Relaxed structures from a DFT study of the reaction O-H* + ZnMe2 → O-ZnMe* + CH4 (first ligand exchange) on hydroxylated bixbyite In2O3(111), with 3.4 bridging OH per nm²

They can include metastable forms and reference structures, such as a clean host or a free molecule. Learned potentials proposed many of the starting structures, and made any amorphous part.

A slab (CH14In48O78Zn), relaxed in r2SCAN+rVV10 with the first 49 atoms held:
142
Lattice="14.3236 0 0 -7.1618 12.4046 0 0 0 27.5" pbc="T T F"
H 4.276 0.312 6.001
H 11.913 3.546 6
H 5.291 8.563 6
H 0.086 6.326 6.257
H -1.729 9.163 6.256
H 1.632 9.319 6.257
O 4.125 0.157 6.938
O 12.12 3.493 6.937
O 5.232 8.755 6.94
O -0.043 6.332 7.211
O 1.694 9.202 7.21
O -1.659 9.272 7.21
O 3.449 5.996 7.621
O -3.697 6.417 7.621
O 0.241 12.394 7.621
O 8.838 3.029 7.812
O 5.363 3.233 7.812
O 7.277 6.14 7.812
O 10.528 0.131 7.859
O 2.008 3.218 7.858
O 8.942 9.053 7.859
In -1.904 5.331 8.169
In 3.492 8.091 8.17
In -1.595 11.385 8.169
In 3.666 1.933 8.328
In 7.031 1.986 8.265
In 10.812 2.209 8.328
In 9.084 5.096 8.264
In 5.364 5.319 8.264
In 7 8.26 8.328
In -0.003 8.269 8.389
In 1.7 5.216 8.525
In -3.497 8.32 8.525
In 1.79 11.269 8.525
In 0.347 2.245 8.673
In -5.394 10.978 8.673
In 5.04 11.583 8.672
O 1.87 0.644 8.817
O 12.826 1.298 8.816
O 6.782 10.46 8.818
O -0.257 4.351 9.133
O 3.517 10.007 9.134
O -3.268 10.448 9.133
O 5.279 0.783 9.196
O 11.002 4.181 9.196
O 5.197 7.437 9.195
O -1.653 7.294 9.305
O 1.667 7.327 9.305
O -0.021 10.185 9.306
O 7.29 2.252 10.337
O 5.434 4.948 10.334
O 8.717 5.216 10.326
O 10.537 1.846 10.519
O 7.461 8.225 10.524
O 3.473 2.355 10.555
O 1.945 4.875 10.715
O -3.901 8.276 10.681
O 1.949 11.639 10.69
O 0.289 2.017 10.849
O -5.556 11.134 10.842
O 5.256 11.636 10.83
In 2.047 0.861 11.163
In 5.403 1.294 11.21
In 12.519 1.339 11.177
In 10.509 4.041 11.214
In 5.607 7.089 11.186
In 6.888 10.2 11.176
In -0.016 4.129 11.323
In -3.572 10.324 11.301
In 3.574 10.332 11.313
In 7.155 4.146 11.359
In 1.777 6.925 11.439
In 8.748 1.197 11.461
In 3.811 4.223 11.517
In 8.918 6.988 11.461
In -2.052 7.39 11.452
In 0.264 10.489 11.459
O -0.273 6.26 11.782
O 1.891 9.002 11.784
O -1.6 9.52 11.768
O -3.27 12.375 11.928
O -1.933 3.378 11.975
O 5.207 9.039 11.959
O 6.851 0.051 12.13
O 10.848 5.932 12.122
O 3.784 6.445 12.077
O 5.549 3.084 12.383
O 8.871 3.333 12.368
O 7 6.04 12.382
O 12.571 0.88 13.261
O 1.657 0.966 13.316
O 7.199 10.528 13.315
O 9.101 0.83 13.453
O 0.286 3.955 13.494
O 9.047 7.506 13.458
O -3.864 10.179 13.467
O 3.581 10.662 13.463
O 3.319 4.203 13.635
O -1.841 7.607 13.794
O 0.365 10.192 13.782
O 1.546 6.936 13.904
In -0.34 6.021 13.95
In 2.108 9.106 13.965
In -1.758 9.662 13.957
In 5.388 9.48 14.117
In -3.651 12.289 14.081
In -1.702 3.01 14.184
In 3.691 6.214 14.198
In 7.321 -0.001 14.331
In 14.271 0.034 14.257
In -3.649 6.345 14.328
In 1.892 2.864 14.366
In 8.962 2.963 14.445
In 7.349 6.333 14.449
In 10.814 0.174 14.453
In 5.304 3.211 14.467
In 8.765 9.324 14.468
O -2.001 5.048 14.759
O 3.82 8.207 14.787
O -1.77 11.573 14.785
O 3.827 1.786 14.949
O 7.069 2.134 14.898
O 8.98 5.063 14.881
O 5.526 5.291 14.889
O 10.834 2.257 15.03
O 6.93 8.328 15.028
O -0.437 1.761 15.434
O -5.455 11.422 15.395
O 5.404 11.387 15.385
O -4.085 8.14 15.674
O 1.907 11.856 15.676
H 0.256 2.175 16.041
H 5.488 11.336 16.343
H -5.34 11.527 16.348
O 1.66 2.899 16.388
H -4.116 8.054 16.631
H 1.854 12.018 16.622
Zn 2.94 1.74 16.957
H -2.783 12.123 17.377
C 3.858 0.43 18.024
H 4.614 0.926 18.639
H -3.966 12.29 18.701
